Relaxed structures: Pm-3n V3Sn(110) on Fm-3m Au(111)

2 cells of V3Sn(110) on 10 of Au(111), with [001] along [1-21]; the film is strained by +4.3% and +2.2% in the plane and −3.6% along its normal. The learned potential PET-MAD placed the film on the substrate, for up to three pairs of terminations. DFT then relaxed up to 6 Å on each side of the interface, with the rest of the substrate held and the rest of the film rigid, and the same atoms of each slab alone.

The interface (50 Au, 16 Sn and 48 V atoms), relaxed in r2SCAN+rVV10:
114
Lattice="0 5.0357 0 -14.5368 0 0 0 0 38.4" pbc="T T F"
Au -14.535 1.676 7.241
Au -11.628 1.676 7.241
Au -8.721 1.676 7.241
Au -5.813 1.676 7.241
Au -2.906 1.676 7.241
Au -13.082 4.194 7.241
Au -10.174 4.194 7.241
Au -7.267 4.194 7.241
Au -4.36 4.194 7.241
Au -1.452 4.194 7.241
Au -13.083 2.514 9.669
Au -10.176 2.514 9.669
Au -7.268 2.514 9.669
Au -4.361 2.514 9.669
Au -1.454 2.514 9.669
Au -11.629 5.032 9.669
Au -8.722 5.032 9.669
Au -5.814 5.032 9.669
Au -2.907 5.032 9.669
Au 0 5.032 9.669
Au -13.083 0.839 12.04
Au -10.176 0.839 12.04
Au -7.268 0.839 12.04
Au -4.361 0.839 12.04
Au -1.454 0.839 12.04
Au -11.629 3.357 12.04
Au -8.722 3.357 12.04
Au -5.815 3.357 12.04
Au -2.907 3.357 12.04
Au 0 3.357 12.04
Au -8.841 1.656 14.329
Au -5.694 1.67 14.315
Au -12.961 4.174 14.329
Au -1.572 4.188 14.315
Au -2.866 1.719 14.482
Au 0 1.742 14.491
Au -4.399 4.237 14.482
Au -7.265 4.259 14.492
Au -11.687 1.667 14.556
Au -10.115 4.185 14.555
Au -7.221 2.18 16.405
Au -0.043 4.697 16.405
Au -2.89 0.469 16.948
Au -10.13 0.995 16.896
Au -4.372 2.986 16.947
Au -11.67 3.513 16.896
Au -5.567 0.423 17.813
Au -1.696 2.942 17.814
Au -12.791 1.102 17.854
Au -9.008 3.619 17.855
V -0.919 0.49 18.707
V -8.154 1.06 18.654
V -6.342 3.006 18.707
V -13.646 3.58 18.655
V -3.708 1.868 19.456
V -10.815 2.126 19.451
V -3.555 4.387 19.457
V -10.984 4.644 19.452
V -13.723 0.701 20.338
V -6.435 0.775 20.329
V -8.077 3.221 20.339
V -0.829 3.292 20.331
Sn -9.087 0.727 21.163
Sn -1.833 0.754 21.193
Sn -12.712 3.244 21.164
Sn -5.43 3.272 21.194
V -11.759 0.741 21.86
V -4.495 0.744 21.872
V -10.039 3.259 21.862
V -2.766 3.262 21.874
V -14.532 2.001 22.846
V -7.268 1.999 22.814
V -14.534 4.516 22.813
V -7.271 4.518 22.845
V -10.031 0.747 23.727
V -2.767 0.729 23.742
V -4.495 3.245 23.742
V -11.768 3.263 23.728
Sn -12.717 0.737 24.465
Sn -5.449 0.737 24.465
Sn -9.083 3.256 24.471
Sn -1.815 3.256 24.471
V -8.125 0.74 25.238
V -0.857 0.74 25.238
V -13.67 3.255 25.237
V -6.401 3.255 25.237
V -10.905 1.997 26.146
V -3.636 1.997 26.146
V -10.905 4.515 26.146
V -3.637 4.515 26.146
V -13.685 0.74 27.07
V -6.416 0.74 27.07
V -8.116 3.255 27.072
V -0.848 3.255 27.072
Sn -9.094 0.737 27.791
Sn -1.826 0.737 27.791
Sn -12.709 3.256 27.795
Sn -5.441 3.256 27.795
V -11.713 0.739 28.664
V -4.444 0.739 28.664
V -10.092 3.258 28.66
V -2.823 3.258 28.66
V -14.534 1.993 29.417
V -7.265 1.993 29.417
V -7.272 4.515 29.421
V -0.003 4.515 29.421
V -10.043 0.732 30.337
V -2.774 0.732 30.337
V -11.752 3.255 30.337
V -4.483 3.255 30.337
Sn -12.729 0.737 31.194
Sn -5.461 0.737 31.194
Sn -9.073 3.249 31.193
Sn -1.805 3.249 31.193

The strained slab of Pm-3n V3Sn(110) alone (16 Sn and 48 V atoms), relaxed in r2SCAN+rVV10:
64
Lattice="0 5.0357 0 -14.5368 0 0 0 0 25.6" pbc="T T F"
V -8.481 0.718 6.538
V -1.211 0.747 6.538
V -6.901 3.193 6.526
V -14.172 3.273 6.526
V -10.94 1.766 7.371
V -3.685 1.764 7.369
V -10.961 4.76 7.367
V -3.679 4.758 7.367
V -8.271 3.244 7.889
V -1.004 3.263 7.888
V -13.786 0.738 7.954
V -6.518 0.755 7.953
Sn -12.798 3.255 8.912
Sn -5.529 3.268 8.911
Sn -9.04 0.726 9.113
Sn -1.772 0.744 9.112
V -11.797 0.737 9.683
V -4.528 0.747 9.683
V -10.111 3.242 9.725
V -2.842 3.262 9.725
V -14.502 2.019 10.713
V -7.235 2.016 10.704
V -14.501 4.501 10.709
V -7.231 4.498 10.718
V -11.778 3.261 11.487
V -4.51 3.26 11.487
V -10.042 0.746 11.59
V -2.774 0.745 11.59
Sn -12.715 0.742 12.301
Sn -5.447 0.742 12.301
Sn -9.081 3.261 12.307
Sn -1.813 3.261 12.307
V -8.123 0.745 13.074
V -0.855 0.745 13.074
V -13.668 3.26 13.074
V -6.399 3.26 13.074
V -10.902 2.002 13.983
V -3.634 2.002 13.983
V -10.903 4.52 13.983
V -3.635 4.52 13.983
V -13.682 0.745 14.906
V -6.414 0.745 14.906
V -8.114 3.26 14.909
V -0.845 3.26 14.909
Sn -9.092 0.742 15.627
Sn -1.824 0.742 15.627
Sn -12.707 3.261 15.631
Sn -5.439 3.261 15.631
V -11.71 0.744 16.5
V -4.442 0.744 16.5
V -10.089 3.263 16.497
V -2.821 3.263 16.497
V -14.531 1.998 17.254
V -7.263 1.998 17.254
V -7.269 4.52 17.258
V -0.001 4.52 17.258
V -10.04 0.737 18.174
V -2.772 0.737 18.174
V -11.749 3.26 18.174
V -4.481 3.26 18.174
Sn -12.727 0.742 19.031
Sn -5.458 0.742 19.031
Sn -9.071 3.254 19.03
Sn -1.802 3.254 19.03

The interface (50 Au, 16 Sn and 48 V atoms), relaxed in r2SCAN+rVV10:
114
Lattice="0 5.0357 0 -14.5368 0 0 0 0 38.4" pbc="T T F"
Au -14.535 1.676 6.975
Au -11.628 1.676 6.975
Au -8.721 1.676 6.975
Au -5.813 1.676 6.975
Au -2.906 1.676 6.975
Au -13.082 4.194 6.975
Au -10.174 4.194 6.975
Au -7.267 4.194 6.975
Au -4.36 4.194 6.975
Au -1.452 4.194 6.975
Au -13.083 2.514 9.403
Au -10.176 2.514 9.403
Au -7.268 2.514 9.403
Au -4.361 2.514 9.403
Au -1.454 2.514 9.403
Au -11.629 5.032 9.403
Au -8.722 5.032 9.403
Au -5.814 5.032 9.403
Au -2.907 5.032 9.403
Au 0 5.032 9.403
Au -13.083 0.839 11.774
Au -10.176 0.839 11.774
Au -7.268 0.839 11.774
Au -4.361 0.839 11.774
Au -1.454 0.839 11.774
Au -11.629 3.357 11.774
Au -8.722 3.357 11.774
Au -5.815 3.357 11.774
Au -2.907 3.357 11.774
Au 0 3.357 11.774
Au -2.809 1.636 14.028
Au -11.715 1.762 14.046
Au -10.109 4.269 14.015
Au -4.461 4.17 14.051
Au -5.865 1.642 14.21
Au -8.665 1.694 14.214
Au -1.398 4.164 14.17
Au -14.521 1.706 14.305
Au -13.14 4.236 14.328
Au -7.282 4.201 14.324
Au -11.343 0.186 16.302
Au -4.109 2.42 16.273
Au -10.331 2.711 16.266
Au -3.106 4.922 16.291
Au -0.596 3.747 16.889
Au -13.825 1.153 17.014
Au -6.564 1.353 16.962
Au -7.88 3.808 17.06
Sn -1.834 1.538 17.934
Sn -9.097 1.073 17.965
Au -12.613 3.512 18.018
Au -5.324 4.069 18.042
V -11.791 0.988 18.824
V -4.532 1.547 18.8
V -10.024 3.613 18.821
V -2.686 4.032 18.815
V -14.458 0.024 19.602
V -7.17 2.512 19.619
V -7.172 0.039 19.693
V -14.434 2.509 19.682
V -2.723 1.219 20.432
V -10.003 1.307 20.46
V -4.374 3.744 20.469
V -11.656 3.812 20.468
Sn -9.008 3.796 21.32
Sn -1.733 3.768 21.323
Sn -12.629 1.252 21.357
Sn -5.344 1.27 21.353
V -8.036 1.265 22.033
V -0.773 1.266 22.035
V -13.587 3.752 22.037
V -6.313 3.806 22.031
V -3.544 0.012 23.01
V -10.818 2.515 23.014
V -3.542 2.538 23.023
V -10.81 5.032 23.024
V -13.588 1.269 23.883
V -6.319 1.269 23.883
V -8.042 3.783 23.885
V -0.773 3.783 23.885
Sn -9.001 1.267 24.65
Sn -1.732 1.267 24.65
Sn -12.635 3.787 24.656
Sn -5.367 3.787 24.656
V -11.677 1.27 25.423
V -4.409 1.27 25.423
V -9.953 3.785 25.423
V -2.685 3.785 25.423
V -14.477 2.538 26.246
V -7.209 2.538 26.246
V -14.482 5.028 26.248
V -7.214 5.028 26.248
V -9.956 1.262 27.282
V -2.688 1.262 27.282
V -11.644 3.779 27.27
V -4.375 3.779 27.27
Sn -12.703 1.262 27.888
Sn -5.434 1.262 27.888
Sn -8.957 3.777 27.968
Sn -1.689 3.777 27.968
V -13.611 3.785 28.886
V -6.343 3.785 28.886
V -7.973 1.26 29.011
V -0.705 1.26 29.011
V -10.849 0.061 29.519
V -3.58 0.061 29.519
V -10.851 2.468 29.52
V -3.583 2.468 29.52
V -7.838 3.809 30.418
V -0.569 3.809 30.418
V -13.379 1.269 30.46
V -6.111 1.269 30.46
Sn -12.499 3.788 31.426
Sn -5.231 3.788 31.426

The strained slab of Pm-3n V3Sn(110) alone (16 Sn and 48 V atoms), relaxed in r2SCAN+rVV10:
64
Lattice="0 5.0357 0 -14.5368 0 0 0 0 26.88" pbc="T T F"
Sn -1.644 1 6.688
Sn -8.911 1.611 6.687
V -11.556 0.717 7.594
V -4.288 1.897 7.594
V -2.315 3.462 7.56
V -9.58 4.184 7.559
V -0.052 2.537 8.55
V -7.32 0.074 8.55
V -7.123 2.682 8.584
V -14.391 4.965 8.583
V -4.427 3.694 9.13
V -11.696 3.953 9.127
V -9.941 1.178 9.235
V -2.673 1.431 9.236
Sn -5.307 1.218 10.076
Sn -12.576 1.393 10.075
Sn -9.085 3.735 10.171
Sn -1.816 3.911 10.171
V -8.023 1.252 10.822
V -0.754 1.359 10.821
V -6.328 3.754 10.823
V -13.596 3.893 10.824
V -10.832 0.048 11.784
V -3.562 2.559 11.785
V -3.574 0.054 11.864
V -10.841 2.552 11.865
V -13.589 1.302 12.672
V -6.32 1.302 12.672
V -8.043 3.817 12.674
V -0.774 3.817 12.674
Sn -9.002 1.3 13.439
Sn -1.733 1.3 13.439
Sn -12.636 3.82 13.445
Sn -5.367 3.82 13.445
V -11.678 1.304 14.213
V -4.409 1.304 14.213
V -9.954 3.819 14.212
V -2.686 3.819 14.212
V -14.483 0.026 15.037
V -7.214 0.026 15.037
V -14.478 2.572 15.035
V -7.21 2.572 15.035
V -9.957 1.296 16.071
V -2.689 1.296 16.071
V -11.645 3.813 16.059
V -4.376 3.813 16.059
Sn -12.704 1.296 16.677
Sn -5.435 1.296 16.677
Sn -8.958 3.811 16.757
Sn -1.69 3.811 16.757
V -13.612 3.819 17.675
V -6.344 3.819 17.675
V -7.974 1.294 17.8
V -0.706 1.294 17.8
V -10.85 0.095 18.308
V -3.581 0.095 18.308
V -10.852 2.502 18.309
V -3.584 2.502 18.309
V -13.38 1.302 19.25
V -6.112 1.302 19.25
V -7.839 3.843 19.207
V -0.57 3.843 19.207
Sn -12.5 3.821 20.215
Sn -5.232 3.821 20.215
